Relaxed surfaces of Pb3Bi2Te6 (R-3m)

Miller indices refer to the conventional cell with roughly a = 4.6 Å, c = 66.0 Å. A slab's termination, or an adsorbate's site, needn't be the most stable one. Unless it was free, the lattice is the bulk crystal's, which may come from another functional.

A (0001) slab with H added as an adsorbate (6 Bi, 1 H, 9 Pb and 18 Te atoms, net moment 1 μB), relaxed in r2SCAN+rVV10 with the first 27 atoms held:
34
Lattice="0 7.7855 0 -6.7424 3.8927 0 0 0 33.2769" pbc="T T F"
Te 0 0 5.998
Te -2.247 3.893 5.998
Te -4.495 7.785 5.998
Bi -2.247 1.298 7.618
Bi -4.495 5.19 7.618
Bi 0 5.19 7.618
Te -4.495 2.595 9.651
Te 0 2.595 9.651
Te -2.247 6.488 9.651
Pb 0 0 11.53
Pb -2.247 3.893 11.53
Pb -4.495 7.785 11.53
Te -2.247 1.298 13.478
Te -4.495 5.19 13.478
Te 0 5.19 13.478
Pb -4.495 2.595 15.388
Pb 0 2.595 15.388
Pb -2.247 6.488 15.388
Te 0 0 17.299
Te -2.247 3.893 17.299
Te -4.495 7.785 17.299
Pb -2.247 1.298 19.247
Pb -4.495 5.19 19.247
Pb 0 5.19 19.247
Te -4.495 2.595 21.126
Te 0 2.595 21.126
Te -2.247 6.488 21.126
Bi -6.677 3.975 23.111
Bi -4.391 7.8 23.111
Bi -2.261 3.885 23.156
Te -2.184 1.313 24.766
Te -4.45 5.237 24.766
Te -6.411 9.275 25.02
H -5.066 10.05 25.707

A (0001) slab with H added as an adsorbate (6 Bi, 1 H, 9 Pb and 18 Te atoms), relaxed in r2SCAN+rVV10 with the first 27 atoms held:
34
Lattice="0 7.7855 0 -6.7424 3.8927 0 0 0 33.2769" pbc="T T F"
Te 0 0 5.998
Te -2.247 3.893 5.998
Te -4.495 7.785 5.998
Bi -2.247 1.298 7.618
Bi -4.495 5.19 7.618
Bi 0 5.19 7.618
Te -4.495 2.595 9.651
Te 0 2.595 9.651
Te -2.247 6.488 9.651
Pb 0 0 11.53
Pb -2.247 3.893 11.53
Pb -4.495 7.785 11.53
Te -2.247 1.298 13.478
Te -4.495 5.19 13.478
Te 0 5.19 13.478
Pb -4.495 2.595 15.388
Pb 0 2.595 15.388
Pb -2.247 6.488 15.388
Te 0 0 17.299
Te -2.247 3.893 17.299
Te -4.495 7.785 17.299
Pb -2.247 1.298 19.247
Pb -4.495 5.19 19.247
Pb 0 5.19 19.247
Te -4.495 2.595 21.126
Te 0 2.595 21.126
Te -2.247 6.488 21.126
Bi -2.24 3.899 23.025
Bi -4.486 7.79 23.025
Bi -6.733 3.899 24.333
Te -2.61 1.522 24.88
Te -4.112 5.412 24.879
Te -6.731 8.658 24.88
H -6.733 3.899 26.139

A (0001) slab with H added as an adsorbate (6 Bi, 1 H, 9 Pb and 18 Te atoms, net moment 1 μB), relaxed in r2SCAN+rVV10 with the first 27 atoms held:
34
Lattice="0 7.7855 0 -6.7424 3.8927 0 0 0 33.2769" pbc="T T F"
Te 0 0 5.998
Te -2.247 3.893 5.998
Te -4.495 7.785 5.998
Bi -2.247 1.298 7.618
Bi -4.495 5.19 7.618
Bi 0 5.19 7.618
Te -4.495 2.595 9.651
Te 0 2.595 9.651
Te -2.247 6.488 9.651
Pb 0 0 11.53
Pb -2.247 3.893 11.53
Pb -4.495 7.785 11.53
Te -2.247 1.298 13.478
Te -4.495 5.19 13.478
Te 0 5.19 13.478
Pb -4.495 2.595 15.388
Pb 0 2.595 15.388
Pb -2.247 6.488 15.388
Te 0 0 17.299
Te -2.247 3.893 17.299
Te -4.495 7.785 17.299
Pb -2.247 1.298 19.247
Pb -4.495 5.19 19.247
Pb 0 5.19 19.247
Te -4.495 2.595 21.126
Te 0 2.595 21.126
Te -2.247 6.488 21.126
H -1.399 3.408 22.076
Bi -0.146 0.085 23.192
Bi -4.644 7.869 23.196
Bi -2.599 4.095 23.484
Te -0.113 5.285 24.827
Te -2.384 9.133 24.826
Te -5.018 5.492 25.056

A (0001) slab (6 Bi, 9 Pb and 18 Te atoms), relaxed in r2SCAN+rVV10 with the first 27 atoms held:
33
Lattice="0 7.7855 0 -6.7424 3.8927 0 0 0 33.2769" pbc="T T F"
Te 0 0 5.998
Te -2.247 3.893 5.998
Te -4.495 7.785 5.998
Bi -2.247 1.298 7.618
Bi -4.495 5.19 7.618
Bi 0 5.19 7.618
Te -4.495 2.595 9.651
Te 0 2.595 9.651
Te -2.247 6.488 9.651
Pb 0 0 11.53
Pb -2.247 3.893 11.53
Pb -4.495 7.785 11.53
Te -2.247 1.298 13.478
Te -4.495 5.19 13.478
Te 0 5.19 13.478
Pb -4.495 2.595 15.388
Pb 0 2.595 15.388
Pb -2.247 6.488 15.388
Te 0 0 17.299
Te -2.247 3.893 17.299
Te -4.495 7.785 17.299
Pb -2.247 1.298 19.247
Pb -4.495 5.19 19.247
Pb 0 5.19 19.247
Te -4.495 2.595 21.126
Te 0 2.595 21.126
Te -2.247 6.488 21.126
Bi -6.736 3.894 23.14
Bi -2.242 3.896 23.146
Bi -4.491 7.79 23.14
Te -2.244 1.3 24.781
Te -4.491 5.193 24.781
Te 0 5.191 24.778
